Relaxed structures from a DFT study of interstitial Ar at the intrinsic stacking fault on (111) in Si (Fd-3m)

They can include metastable forms, forms that only their symmetry keeps from distorting, and reference structures, such as a clean host or a free molecule. Many lattices were held, and may come from another functional. Learned potentials proposed many of the starting structures, and made any amorphous part.

A periodic cell with the fault and a point defect at one site (1 Ar and 192 Si atoms), relaxed in r2SCAN:
193
Lattice="11.54 -6.6626 0 0 13.3252 0 0 0 25.1684" pbc="T T T"
Si 5.772 -3.33 2.331
Si 9.619 -3.33 2.336
Si 0 0.004 2.336
Si 3.846 0.003 2.331
Si 7.694 0 2.331
Si 1.922 3.332 2.336
Si 5.768 3.333 2.331
Si 9.618 3.335 2.331
Si 0 6.663 2.331
Si 3.846 6.663 2.331
Si 7.695 6.665 2.331
Si 1.923 9.997 2.331
Si 7.694 -4.44 3.117
Si 1.924 -1.108 3.116
Si 5.77 -1.108 3.111
Si 9.618 -1.109 3.117
Si 0 2.223 3.123
Si 3.846 2.222 3.117
Si 7.694 2.223 3.106
Si 1.923 5.554 3.116
Si 5.771 5.554 3.112
Si 9.617 5.555 3.116
Si 0 8.885 3.111
Si 3.847 8.885 3.106
Si 7.694 -4.44 5.47
Si 1.923 -1.109 5.47
Si 5.769 -1.108 5.463
Si 9.617 -1.109 5.47
Si 0 2.222 5.477
Si 3.847 2.223 5.47
Si 7.693 2.223 5.455
Si 1.923 5.554 5.47
Si 5.771 5.554 5.464
Si 9.617 5.554 5.47
Si 0 8.884 5.464
Si 3.847 8.885 5.455
Si 7.69 -2.217 6.248
Si 5.775 1.114 6.243
Si 9.613 1.115 6.243
Si 3.85 4.445 6.249
Si 7.693 4.439 6.243
Si 1.927 7.778 6.243
Si 5.766 7.777 6.242
Si 0 11.102 6.248
Si 3.848 11.101 6.243
Si 9.616 -5.551 6.258
Si 1.925 1.111 6.259
Si 0 4.445 6.259
Si 7.688 -2.218 8.599
Si 1.926 1.109 8.612
Si 5.78 1.113 8.592
Si 9.609 1.119 8.592
Si -0.001 4.446 8.613
Si 3.85 4.445 8.599
Si 7.689 4.433 8.592
Si 1.929 7.782 8.592
Si 5.759 7.775 8.592
Si 9.613 7.771 8.612
Si 0 11.1 8.599
Si 3.85 11.095 8.592
Si 9.606 -3.325 9.389
Si 3.865 -0.01 9.362
Si 7.697 0.001 9.393
Si 1.933 3.337 9.39
Si 5.768 3.328 9.394
Si 9.614 3.335 9.394
Si -0.001 6.685 9.362
Si 3.842 6.664 9.394
Si 7.674 6.652 9.363
Si 1.926 9.997 9.394
Si 5.771 9.99 9.394
Si -0.001 13.315 9.389
Si 3.93 -0.049 11.721
Si 7.608 6.613 11.721
Si -0.001 6.758 11.722
Si 9.591 -3.317 11.754
Si 7.706 0.003 11.767
Si 1.947 3.345 11.755
Si 5.765 3.317 11.767
Si 9.605 3.34 11.768
Si 11.538 6.632 11.754
Si 3.832 6.666 11.768
Si 1.933 10.003 11.768
Si 5.772 9.98 11.768
Si 11.539 -2.078 12.524
Si 2.046 1.037 12.523
Si 9.49 7.7 12.524
Si 7.681 -2.215 12.562
Si 5.791 1.104 12.564
Si 9.61 1.131 12.565
Si 3.857 4.448 12.562
Si 7.676 4.425 12.564
Si 11.539 4.427 12.562
Si 1.928 7.794 12.565
Si 5.747 7.766 12.564
Si 3.861 11.088 12.564
Ar 11.538 -4.444 13.749
Si 7.68 -2.215 14.939
Si 5.79 1.104 14.939
Si 9.61 1.13 14.939
Si 3.857 4.447 14.939
Si 7.676 4.425 14.939
Si 11.538 4.427 14.939
Si 1.927 7.793 14.939
Si 5.747 7.766 14.939
Si 3.861 11.088 14.939
Si 11.539 -2.082 14.982
Si 2.044 1.039 14.982
Si 9.494 7.7 14.982
Si 9.59 -3.318 15.745
Si 7.704 0.002 15.731
Si 1.948 3.345 15.746
Si 5.765 3.319 15.731
Si 9.607 3.339 15.731
Si 3.833 6.664 15.731
Si 1.931 10.002 15.731
Si 5.772 9.981 15.732
Si -0.001 13.295 15.746
Si 3.927 -0.048 15.78
Si 11.539 0.093 15.78
Si 7.61 6.614 15.78
Si 9.607 -3.327 18.093
Si 3.865 -0.012 18.121
Si 7.695 0 18.087
Si 11.539 0.022 18.122
Si 1.93 3.335 18.093
Si 5.768 3.328 18.088
Si 9.613 3.333 18.087
Si 3.842 6.663 18.087
Si 7.672 6.65 18.121
Si 11.539 6.652 18.093
Si 1.924 9.995 18.087
Si 5.769 9.99 18.088
Si 11.539 -4.442 18.861
Si 5.785 -1.12 18.89
Si 9.615 -1.107 18.878
Si 3.849 2.218 18.878
Si 7.692 2.22 18.872
Si 11.539 2.239 18.89
Si 5.753 5.543 18.89
Si 9.611 5.549 18.878
Si 1.922 5.556 18.878
Si 3.845 8.883 18.872
Si 7.688 8.881 18.878
Si 1.926 12.212 18.878
Si 1.925 -1.111 21.231
Si 5.778 -1.115 21.24
Si 9.616 -1.108 21.231
Si -0.001 2.221 21.218
Si 3.847 2.219 21.231
Si 7.693 2.221 21.227
Si 5.76 5.547 21.24
Si 1.922 5.555 21.231
Si 9.613 5.552 21.231
Si -0.001 8.894 21.24
Si 3.846 8.884 21.227
Si 7.691 8.882 21.231
Si 9.617 -5.551 22.009
Si 3.848 -2.222 22.013
Si 7.699 -2.224 22.019
Si 1.921 1.112 22.009
Si 5.771 1.109 22.013
Si 9.616 1.114 22.013
Si -0.001 4.441 22.009
Si 3.84 4.439 22.019
Si 7.69 4.441 22.013
Si 1.922 7.776 22.013
Si 5.767 7.772 22.013
Si -0.001 11.112 22.019
Si 9.618 -5.55 24.363
Si 3.848 -2.22 24.366
Si 7.697 -2.222 24.369
Si 1.922 1.112 24.363
Si 5.771 1.111 24.365
Si 9.617 1.113 24.365
Si 0 4.442 24.363
Si 3.843 4.441 24.369
Si 7.692 4.443 24.366
Si 1.923 7.776 24.366
Si 5.769 7.774 24.366
Si 0 11.11 24.369
Si 5.772 -3.33 25.147
Si 3.846 0.002 25.146
Si 7.694 0 25.147
Si 5.768 3.332 25.147
Si 9.617 3.334 25.147
Si 0 6.663 25.146
Si 3.845 6.663 25.147
Si 7.694 6.665 25.146
Si 1.923 9.997 25.147
Si 9.619 -3.331 25.151
Si 0 0.004 25.151
Si 1.921 3.331 25.151

A periodic cell with the fault and a point defect at one site (1 Ar and 192 Si atoms), relaxed in r2SCAN:
193
Lattice="11.54 -6.6626 0 0 13.3252 0 0 0 25.1684" pbc="T T T"
Si 9.61 -3.327 2.318
Si 3.846 -0.025 2.295
Si 7.695 -0.001 2.327
Si 11.533 0.003 2.318
Si 1.901 3.343 2.295
Si 5.79 3.343 2.295
Si 9.622 3.335 2.318
Si 3.846 6.665 2.327
Si 7.7 6.666 2.318
Si 11.537 6.661 2.327
Si 1.923 9.986 2.318
Si 5.769 9.986 2.318
Si 3.846 2.221 2.974
Si 7.693 -4.442 3.111
Si 11.529 -4.438 3.098
Si 5.772 -1.121 3.097
Si 9.617 -1.111 3.115
Si 7.703 2.224 3.098
Si 1.915 5.559 3.098
Si 5.778 5.559 3.098
Si 9.615 5.551 3.114
Si -0.001 8.883 3.111
Si 3.846 8.884 3.114
Si 1.92 12.203 3.098
Si 3.845 2.219 5.285
Si 11.501 -4.444 5.45
Si 5.787 -1.142 5.449
Si 7.727 2.219 5.45
Si 5.785 5.584 5.45
Si 1.902 12.183 5.45
Si 9.625 -1.117 5.473
Si 11.538 2.221 5.469
Si 9.605 5.546 5.472
Si 1.905 5.584 5.45
Si 3.845 8.894 5.472
Si 7.692 8.883 5.469
Si 1.85 1.069 6.199
Si 5.839 1.069 6.199
Si 3.845 4.522 6.199
Si 3.845 -2.212 6.262
Si 7.707 -2.232 6.258
Si 9.632 1.102 6.258
Si 0.007 4.437 6.262
Si 7.684 4.436 6.262
Si 11.522 4.431 6.258
Si 1.92 7.792 6.258
Si 5.77 7.791 6.258
Si 9.598 7.764 6.258
Ar 3.844 2.22 7.829
Si 7.707 -2.247 8.615
Si 11.508 -2.204 8.624
Si 9.645 1.108 8.615
Si 11.522 4.415 8.615
Si 7.721 4.458 8.625
Si 1.908 7.799 8.615
Si 5.782 7.799 8.615
Si 9.584 7.77 8.616
Si 3.845 11.069 8.624
Si 1.766 1.02 8.675
Si 5.922 1.021 8.675
Si 3.844 4.619 8.674
Si 5.783 -3.325 9.415
Si 9.613 -3.349 9.415
Si 9.616 3.314 9.415
Si 0.011 6.672 9.415
Si 7.678 6.671 9.415
Si 1.907 10 9.415
Si 3.845 -0.077 9.463
Si 7.804 -0.066 9.454
Si 1.855 3.368 9.463
Si 5.834 3.369 9.463
Si 11.425 6.596 9.455
Si 3.845 6.792 9.454
Si 5.772 -3.33 11.789
Si 9.617 -3.335 11.789
Si 3.846 -0.023 11.817
Si 7.713 -0.013 11.813
Si 1.903 3.341 11.817
Si 5.789 3.342 11.817
Si 9.616 3.327 11.789
Si 0.003 6.663 11.789
Si 3.846 6.685 11.813
Si 7.69 6.663 11.789
Si 11.519 6.65 11.814
Si 1.921 9.995 11.789
Si 7.696 -2.231 12.592
Si 11.527 -2.214 12.6
Si 1.916 1.106 12.575
Si 5.776 1.106 12.575
Si 9.626 1.112 12.592
Si 3.846 4.448 12.575
Si 7.705 4.448 12.6
Si 11.537 4.431 12.592
Si 1.916 7.779 12.592
Si 5.776 7.78 12.592
Si 9.606 7.775 12.592
Si 3.846 11.089 12.599
Si 1.922 1.109 14.947
Si 5.773 1.108 14.946
Si 3.848 4.444 14.946
Si 9.615 -5.551 14.959
Si 7.694 -2.225 14.96
Si 11.534 -2.217 14.965
Si 9.621 1.112 14.96
Si 7.702 4.445 14.965
Si 1.921 7.774 14.959
Si 5.775 7.774 14.96
Si 0.001 11.1 14.96
Si 3.848 11.095 14.964
Si 5.773 -3.334 15.749
Si 9.616 -3.332 15.749
Si 0.001 -0.001 15.736
Si 3.848 -0.002 15.733
Si 7.695 -0.001 15.736
Si 1.924 3.331 15.733
Si 5.772 3.331 15.733
Si 9.62 3.33 15.749
Si 0.001 6.665 15.749
Si 3.848 6.663 15.736
Si 7.695 6.664 15.749
Si 1.923 9.992 15.749
Si 5.773 -3.333 18.096
Si 9.618 -3.332 18.096
Si 0.003 0 18.086
Si 3.849 0 18.085
Si 7.694 0 18.086
Si 1.926 3.33 18.085
Si 5.771 3.33 18.085
Si 9.619 3.33 18.096
Si 0.002 6.663 18.096
Si 3.849 6.661 18.086
Si 7.695 6.663 18.096
Si 1.924 9.993 18.096
Si 7.695 -4.442 18.877
Si 1.926 -1.11 18.869
Si 5.771 -1.109 18.869
Si 9.616 -1.109 18.87
Si 0.004 2.22 18.869
Si 3.849 2.22 18.869
Si 7.693 2.22 18.869
Si 1.926 5.55 18.869
Si 5.771 5.55 18.869
Si 9.621 5.553 18.87
Si 0.002 8.883 18.878
Si 3.849 8.88 18.87
Si 7.695 -4.442 21.227
Si 1.926 -1.11 21.22
Si 5.771 -1.11 21.22
Si 9.614 -1.108 21.219
Si 0.003 2.221 21.22
Si 3.848 2.221 21.223
Si 7.694 2.221 21.22
Si 1.925 5.551 21.22
Si 5.772 5.551 21.22
Si 9.623 5.554 21.219
Si 0.002 8.883 21.227
Si 3.849 8.878 21.219
Si 9.621 -5.551 22.004
Si 7.693 -2.22 22.004
Si 11.537 -2.218 21.995
Si 1.925 1.11 22.003
Si 5.772 1.11 22.003
Si 9.616 1.111 22.004
Si 3.849 4.442 22.003
Si 7.7 4.444 21.994
Si 1.925 7.77 22.004
Si 5.772 7.77 22.004
Si 0.004 11.105 22.004
Si 3.849 11.099 21.995
Si 11.531 -2.215 24.343
Si 7.704 4.447 24.343
Si 3.848 11.093 24.343
Si 9.621 -5.55 24.355
Si 7.691 -2.22 24.355
Si 1.922 1.109 24.355
Si 5.772 1.109 24.355
Si 9.615 1.113 24.355
Si 3.847 4.443 24.355
Si 1.923 7.769 24.355
Si 5.771 7.769 24.355
Si 0.005 11.105 24.355
Si 9.613 -3.328 25.134
Si 0 -0.001 25.142
Si 3.848 -0.015 25.119
Si 7.695 0 25.141
Si 11.536 0.002 25.134
Si 1.912 3.338 25.118
Si 5.783 3.338 25.118
Si 9.622 3.334 25.134
Si 3.848 6.663 25.142
Si 7.699 6.665 25.134
Si 1.925 9.989 25.134
Si 5.771 9.988 25.134

A periodic cell with the fault and a point defect at one site (1 Ar and 192 Si atoms), relaxed in r2SCAN:
193
Lattice="11.54 -6.6626 0 0 13.3252 0 0 0 25.1684" pbc="T T T"
Si 9.642 -3.343 0.004
Si 1.898 3.32 0.004
Si 0.001 11.908 1.844
Si 5.797 -3.304 2.33
Si 3.81 0.014 2.326
Si 7.602 0.059 2.322
Ar 0.008 1.215 2.317
Si 9.552 3.253 2.322
Si 5.74 3.356 2.331
Si 0.001 6.713 2.337
Si 3.942 6.723 2.321
Si 7.729 6.677 2.326
Si 1.984 9.914 2.321
Si 9.512 -3.099 2.364
Si 2.023 3.569 2.364
Si 7.714 -4.414 3.133
Si 5.737 -1.091 3.119
Si 9.545 -0.924 3.138
Si 3.82 2.248 3.133
Si 7.611 2.218 3.125
Si 11.538 2.257 3.111
Si 9.564 5.439 3.104
Si 5.803 5.571 3.118
Si 2 5.743 3.138
Si 3.928 8.883 3.125
Si 1.978 12.099 3.106
Si 11.536 -3.405 3.498
Si 7.685 -4.402 5.483
Si 1.91 -1.088 5.451
Si 5.761 -1.073 5.473
Si 9.599 -1.044 5.494
Si 3.853 2.261 5.483
Si 7.68 2.26 5.477
Si 1.942 5.619 5.493
Si 5.778 5.589 5.472
Si 9.63 5.575 5.45
Si 0 8.909 5.468
Si 3.859 8.923 5.477
Si 11.539 -4.333 5.618
Si 9.605 -5.522 6.247
Si 1.934 1.141 6.246
Si 3.839 -2.178 6.259
Si 7.685 -2.18 6.264
Si 5.77 1.143 6.27
Si 9.608 1.168 6.275
Si 3.855 4.482 6.263
Si 7.701 4.485 6.258
Si 0 4.561 6.334
Si 1.932 7.831 6.275
Si 5.769 7.806 6.27
Si 0 11.128 6.26
Si 9.62 -5.527 8.605
Si 3.847 -2.19 8.613
Si 7.691 -2.19 8.616
Si 1.919 1.136 8.605
Si 5.766 1.138 8.62
Si 9.612 1.151 8.626
Si 3.849 4.473 8.616
Si 7.693 4.472 8.612
Si 1.928 7.814 8.627
Si 5.773 7.801 8.62
Si 0 11.13 8.613
Si 0 4.513 8.674
Si 5.769 -3.303 9.404
Si 9.615 -3.303 9.399
Si 0 0.025 9.398
Si 3.844 0.028 9.404
Si 7.692 0.029 9.407
Si 1.926 3.36 9.399
Si 5.771 3.36 9.404
Si 9.614 3.368 9.41
Si 0 6.727 9.437
Si 3.848 6.692 9.408
Si 7.696 6.69 9.404
Si 1.926 10.03 9.41
Si 5.77 -3.314 11.774
Si 9.614 -3.317 11.771
Si 0 0.017 11.771
Si 3.846 0.017 11.775
Si 7.693 0.016 11.777
Si 1.927 3.345 11.771
Si 5.771 3.349 11.774
Si 9.617 3.352 11.78
Si 0.001 6.692 11.798
Si 3.848 6.679 11.777
Si 7.695 6.68 11.775
Si 1.925 10.015 11.78
Si 9.618 -5.538 12.566
Si 3.849 -2.204 12.567
Si 7.693 -2.206 12.567
Si 1.923 1.125 12.566
Si 5.77 1.127 12.565
Si 9.611 1.131 12.575
Si 0 4.455 12.555
Si 3.847 4.456 12.567
Si 7.692 4.458 12.568
Si 1.929 7.794 12.575
Si 5.771 7.789 12.565
Si 0 11.122 12.57
Si 9.616 -5.552 14.937
Si 3.85 -2.217 14.937
Si 7.695 -2.219 14.938
Si 1.924 1.111 14.937
Si 5.772 1.114 14.936
Si 9.615 1.114 14.942
Si 0.001 4.434 14.923
Si 3.846 4.444 14.938
Si 7.691 4.445 14.937
Si 1.927 7.777 14.942
Si 5.77 7.777 14.936
Si 0 11.109 14.941
Si 5.772 -3.33 15.727
Si 9.618 -3.332 15.723
Si 0.001 0.003 15.728
Si 3.851 0.002 15.723
Si 7.693 0.001 15.727
Si 1.924 3.33 15.723
Si 5.77 3.333 15.727
Si 9.615 3.336 15.726
Si 0.001 6.651 15.705
Si 3.849 6.664 15.727
Si 7.691 6.665 15.723
Si 1.927 9.999 15.726
Si 0 6.63 18.049
Si 9.617 -3.344 18.076
Si 3.851 -0.008 18.074
Si 7.693 -0.009 18.08
Si 1.924 3.319 18.076
Si 5.768 3.323 18.08
Si 9.616 3.324 18.077
Si 3.847 6.654 18.079
Si 7.689 6.654 18.075
Si 1.925 9.986 18.077
Si 5.772 9.986 18.08
Si 0 13.318 18.082
Si 0 8.844 18.812
Si 1.929 -1.115 18.859
Si 5.773 -1.121 18.866
Si 9.617 -1.126 18.857
Si 0 2.212 18.867
Si 3.846 2.209 18.862
Si 7.693 2.212 18.861
Si 1.924 5.537 18.856
Si 5.768 5.542 18.866
Si 9.611 5.548 18.859
Si 3.848 8.874 18.861
Si 7.695 8.872 18.862
Si 0 8.81 21.146
Si 5.773 -1.128 21.222
Si 9.614 -1.134 21.212
Si 0 2.206 21.225
Si 3.841 2.198 21.218
Si 7.692 2.205 21.216
Si 1.925 5.528 21.212
Si 5.767 5.535 21.223
Si 9.615 5.535 21.211
Si 3.848 8.868 21.216
Si 7.699 8.861 21.218
Si 1.924 12.197 21.21
Si -0.001 11.018 21.878
Si 7.697 -2.245 22.007
Si 1.917 1.095 22.019
Si 5.768 1.095 22
Si 9.614 1.084 21.988
Si 0 4.427 22.006
Si 3.842 4.417 22.007
Si 7.693 4.426 22.001
Si 1.926 7.747 21.988
Si 5.772 7.758 22
Si 9.623 7.758 22.019
Si 3.847 11.089 22
Si -0.001 10.94 24.201
Si 9.601 1.08 24.344
Si 1.939 7.743 24.344
Si 7.701 -2.255 24.367
Si 1.9 1.069 24.38
Si 5.764 1.092 24.354
Si 0 4.446 24.364
Si 3.838 4.407 24.368
Si 7.692 4.419 24.356
Si 9.639 7.732 24.38
Si 5.776 7.754 24.354
Si 3.847 11.081 24.355
Si -0.001 13.116 24.952
Si 3.842 -0.019 25.14
Si 7.682 -0.025 25.138
Si 5.767 3.312 25.146
Si 9.608 3.291 25.128
Si 3.858 6.638 25.138
Si 7.697 6.644 25.14
Si 0 6.666 25.146
Si 1.931 9.954 25.128
Si 5.772 9.975 25.145

A periodic cell with the fault and a point defect at one site (1 Ar and 192 Si atoms), relaxed in r2SCAN:
193
Lattice="11.54 -6.6626 0 0 13.3252 0 0 0 25.1684" pbc="T T T"
Ar 0.207 13.037 1.153
Si 5.762 -3.32 2.334
Si 9.614 -3.342 2.341
Si 7.69 0.011 2.336
Si 11.537 0.004 2.334
Si 1.92 3.314 2.334
Si 5.771 3.342 2.334
Si 9.639 3.364 2.337
Si 3.843 6.672 2.336
Si 7.712 6.677 2.349
Si 3.809 0.011 2.355
Si 1.899 10.032 2.35
Si 7.684 -4.431 3.133
Si 5.754 -1.098 3.118
Si 9.615 -1.112 3.118
Si 3.85 2.23 3.134
Si 7.705 2.242 3.112
Si 1.918 5.546 3.114
Si 5.777 5.564 3.12
Si -0.001 8.887 3.134
Si 3.832 8.903 3.115
Si 11.537 -4.348 3.258
Si 9.534 5.519 3.299
Si 2.018 -1.156 3.369
Si 11.533 -6.642 3.679
Si 7.691 -4.438 5.491
Si 5.774 -1.112 5.484
Si 9.621 -1.106 5.482
Si 3.847 2.224 5.492
Si 7.691 2.223 5.478
Si 5.769 5.549 5.484
Si 1.92 5.555 5.479
Si 0 8.886 5.492
Si 3.85 8.883 5.482
Si 0 2.28 5.592
Si 9.554 5.518 5.621
Si 2.004 -1.155 5.674
Si 9.608 -5.546 6.299
Si 7.7 -2.215 6.264
Si 1.933 1.118 6.307
Si 5.772 1.108 6.263
Si 9.612 1.114 6.264
Si 3.842 4.447 6.264
Si 7.637 4.408 6.347
Si 0.001 4.498 6.336
Si 1.928 7.775 6.263
Si 5.769 7.768 6.264
Si 0 11.095 6.311
Si 3.922 -2.264 6.366
Si 9.609 -5.547 8.644
Si 7.696 -2.22 8.62
Si 1.93 1.117 8.65
Si 5.771 1.109 8.619
Si 9.614 1.11 8.62
Si 3.844 4.443 8.62
Si 1.925 7.772 8.619
Si 5.769 7.77 8.62
Si 3.884 -2.243 8.691
Si 7.664 4.423 8.676
Si 11.538 4.431 8.653
Si 0 4.471 8.668
Si 5.8 -3.349 9.444
Si 9.616 -3.323 9.417
Si -0.001 0 9.416
Si 3.856 -0.004 9.419
Si 7.693 -0.001 9.407
Si 1.925 3.341 9.421
Si 5.746 3.318 9.436
Si 9.608 3.323 9.422
Si 0 6.685 9.431
Si 3.847 6.662 9.407
Si 7.686 6.658 9.417
Si 1.931 9.986 9.421
Si 5.783 -3.34 11.801
Si 9.613 -3.331 11.782
Si 3.85 0 11.784
Si 7.693 -0.002 11.776
Si 1.926 3.332 11.784
Si 5.759 3.325 11.795
Si 9.616 3.325 11.786
Si -0.001 6.671 11.792
Si 3.846 6.661 11.776
Si 7.69 6.663 11.782
Si 1.923 9.988 11.785
Si -0.001 13.324 11.783
Si 7.697 -2.217 12.578
Si 1.924 1.109 12.569
Si 5.772 1.105 12.575
Si 9.611 1.108 12.575
Si -0.001 4.44 12.558
Si 3.843 4.445 12.576
Si 7.691 4.44 12.558
Si 1.927 7.77 12.574
Si 5.767 7.765 12.577
Si 9.615 7.772 12.569
Si -0.001 11.101 12.57
Si 3.849 11.101 12.559
Si 3.841 -2.219 14.921
Si 7.69 -2.218 14.941
Si 11.538 -2.232 14.918
Si 1.924 1.11 14.937
Si 5.774 1.111 14.938
Si 9.614 1.105 14.939
Si 3.848 4.445 14.94
Si 7.699 4.446 14.92
Si 1.924 7.767 14.938
Si 5.764 7.772 14.94
Si 9.613 7.773 14.936
Si -0.001 11.102 14.938
Si 11.539 -6.663 15.718
Si 5.758 -3.326 15.708
Si 9.614 -3.33 15.715
Si 3.85 -0.001 15.712
Si 7.692 0 15.73
Si 11.539 -0.019 15.699
Si 1.923 3.333 15.715
Si 5.783 3.339 15.703
Si 9.613 3.328 15.714
Si 3.845 6.662 15.73
Si 7.688 6.662 15.714
Si 1.926 9.99 15.712
Si 11.538 -0.033 18.037
Si 5.793 3.347 18.043
Si 11.538 -6.661 18.066
Si 5.748 -3.319 18.05
Si 9.608 -3.327 18.061
Si 3.855 0.004 18.057
Si 7.692 0.001 18.079
Si 1.927 3.336 18.062
Si 9.613 3.324 18.061
Si 3.844 6.664 18.079
Si 7.683 6.668 18.059
Si 1.924 9.985 18.058
Si 7.666 -4.426 18.807
Si 11.536 -4.432 18.832
Si 1.931 -1.113 18.822
Si 3.877 2.239 18.794
Si 11.539 2.18 18.783
Si 9.605 5.552 18.827
Si 5.768 -1.107 18.858
Si 9.613 -1.112 18.857
Si 7.693 2.221 18.859
Si 1.923 5.551 18.858
Si 5.769 5.556 18.857
Si 3.843 8.884 18.858
Si 7.645 -4.413 21.142
Si 3.907 2.257 21.124
Si 0 8.801 21.11
Si 11.538 -4.428 21.177
Si 1.931 -1.112 21.165
Si 5.768 -1.103 21.215
Si 9.608 -1.112 21.214
Si 7.694 2.221 21.216
Si 9.605 5.55 21.172
Si 1.927 5.552 21.215
Si 5.768 5.562 21.214
Si 3.842 8.884 21.216
Si 1.987 1.152 21.846
Si 11.538 4.354 21.808
Si 9.567 -5.521 21.891
Si 3.843 -2.216 21.988
Si 7.687 -2.22 21.997
Si 11.537 -2.216 21.989
Si 5.769 1.116 21.999
Si 9.617 1.109 21.994
Si 3.85 4.444 21.994
Si 7.691 4.446 21.989
Si 1.921 7.773 21.997
Si 5.768 7.781 21.999
Si 11.522 -6.644 23.797
Si 11.531 4.341 24.114
Si 9.537 -5.5 24.226
Si 1.996 1.17 24.165
Si 3.844 -2.215 24.346
Si 11.536 -2.206 24.347
Si 7.684 4.446 24.346
Si 7.696 -2.218 24.361
Si 5.746 1.113 24.366
Si 9.614 1.132 24.359
Si 3.834 4.443 24.358
Si 1.914 7.798 24.363
Si 5.777 7.777 24.364
Si 5.768 -3.324 25.146
Si 9.628 -3.332 25.141
Si 3.805 0 25.141
Si 7.686 0.01 25.142
Si 11.534 0.014 25.146
Si 1.902 3.321 25.129
Si 5.76 3.338 25.146
Si 9.626 3.37 25.124
Si 3.84 6.672 25.142
Si 7.708 6.66 25.145
Si 1.902 10.036 25.131
